Relaxed structures: La2Pd6Al

Films of La2Pd6Al with (0001) faces were cut to different thicknesses. Each has the bulk's composition, and bare surfaces. Indices refer to the conventional cell of the ordered crystal (R-3m). The in-plane lattice was held at the bulk's, and all atoms relaxed.

La2Pd6Al (R-3m), relaxed in PBEsol (VASP):
{"group": "R-3m", "cell": {"a": 5.755, "c": 17.445}, "sites": [["Al", "3a", 0, 0, 0], ["La", "6c", 0, 0, 0.2652], ["Pd", "18h", 0.0085, 0.5042, 0.231]]}

The (0001) surface of La2Pd6Al (R-3m), 5.8 Å film, relaxed in r2SCAN (VASP):
9
Lattice="5.826 0 0 -2.913 5.0455 0 0 0 16.5698" pbc="T T F"
Pd -1.403 2.553 6.549
Pd 1.403 2.553 6.549
Pd 0 4.984 6.549
La 0 0 7.283
Al 2.913 1.682 8.285
La 0 3.364 9.287
Pd 1.403 0.81 10.021
Pd 4.423 0.81 10.021
Pd 2.913 3.425 10.021

The (0001) surface of La2Pd6Al (R-3m), 5.8 Å film, relaxed in PBEsol (VASP):
9
Lattice="5.7545 0 0 -2.8773 4.9836 0 0 0 16.5698" pbc="T T F"
Pd -1.385 2.523 6.551
Pd 1.385 2.523 6.551
Pd 0 4.921 6.551
La 0 0 7.3
Al 2.877 1.661 8.285
La 0 3.322 9.27
Pd 1.385 0.799 10.019
Pd 4.37 0.799 10.019
Pd 2.877 3.385 10.019

The (0001) surface of La2Pd6Al (R-3m), 11.6 Å film, relaxed in r2SCAN (VASP):
18
Lattice="5.826 0 0 -2.913 5.0455 0 0 0 22.3845" pbc="T T F"
Pd -1.402 2.554 6.542
Pd 1.402 2.554 6.542
Pd 0 4.982 6.542
La 0 0 7.208
Al 2.913 1.682 8.27
La 0 3.364 9.397
Pd 1.417 0.818 10.053
Pd 4.409 0.818 10.053
Pd 2.913 3.409 10.053
Pd 0 1.636 12.332
Pd -1.496 4.227 12.332
Pd 1.496 4.227 12.332
La 2.913 1.682 12.987
Al 0 3.364 14.114
La 0 0 15.176
Pd 2.913 0.063 15.842
Pd 1.511 2.491 15.842
Pd 4.315 2.491 15.842

The (0001) surface of La2Pd6Al (R-3m), 11.6 Å film, relaxed in PBEsol (VASP):
18
Lattice="5.7545 0 0 -2.8773 4.9836 0 0 0 22.3845" pbc="T T F"
Pd -1.383 2.524 6.562
Pd 1.383 2.524 6.562
Pd 0 4.919 6.562
La 0 0 7.257
Al 2.877 1.661 8.286
La 0 3.322 9.403
Pd 1.401 0.809 10.072
Pd 4.354 0.809 10.072
Pd 2.877 3.366 10.072
Pd 0 1.618 12.312
Pd -1.476 4.175 12.312
Pd 1.476 4.175 12.312
La 2.877 1.661 12.981
Al 0 3.322 14.098
La 0 0 15.128
Pd 2.877 0.064 15.823
Pd 1.494 2.46 15.823
Pd 4.26 2.46 15.823

The (0001) surface of La2Pd6Al (R-3m), 17.4 Å film, relaxed in r2SCAN (VASP):
27
Lattice="5.826 0 0 -2.913 5.0455 0 0 0 28.1991" pbc="T T F"
Pd -1.403 2.553 6.513
Pd 1.403 2.553 6.513
Pd 0 4.984 6.513
La 0 0 7.186
Al 2.913 1.682 8.253
La 0 3.364 9.371
Pd 1.415 0.817 10.037
Pd 4.411 0.817 10.037
Pd 2.913 3.412 10.037
Pd 0 1.639 12.32
Pd -1.493 4.226 12.32
Pd 1.493 4.226 12.32
La 2.913 1.682 12.896
Al 0 3.364 14.1
La 0 0 15.303
Pd 2.913 0.042 15.879
Pd 1.493 2.502 15.879
Pd 4.333 2.502 15.879
Pd 1.498 0.865 18.162
Pd 4.328 0.865 18.162
Pd 2.913 3.316 18.162
La 0 3.364 18.828
Al 0 0 19.946
La 2.913 1.682 21.013
Pd 0 1.743 21.687
Pd -1.403 4.174 21.687
Pd 1.403 4.174 21.687

The (0001) surface of La2Pd6Al (R-3m), 17.4 Å film, relaxed in PBEsol (VASP):
27
Lattice="5.7545 0 0 -2.8773 4.9836 0 0 0 28.1991" pbc="T T F"
Pd -1.385 2.523 6.564
Pd 1.385 2.523 6.564
Pd 0 4.921 6.564
La 0 0 7.267
Al 2.877 1.661 8.297
La 0 3.322 9.413
Pd 1.401 0.809 10.088
Pd 4.353 0.809 10.088
Pd 2.877 3.365 10.088
Pd 0 1.621 12.326
Pd -1.474 4.173 12.326
Pd 1.474 4.173 12.326
La 2.877 1.661 12.909
Al 0 3.322 14.1
La 0 0 15.291
Pd 2.877 0.041 15.874
Pd 1.474 2.471 15.874
Pd 4.281 2.471 15.874
Pd 1.476 0.852 18.111
Pd 4.279 0.852 18.111
Pd 2.877 3.279 18.111
La 0 3.322 18.786
Al 0 0 19.902
La 2.877 1.661 20.932
Pd 0 1.723 21.636
Pd -1.385 4.122 21.636
Pd 1.385 4.122 21.636
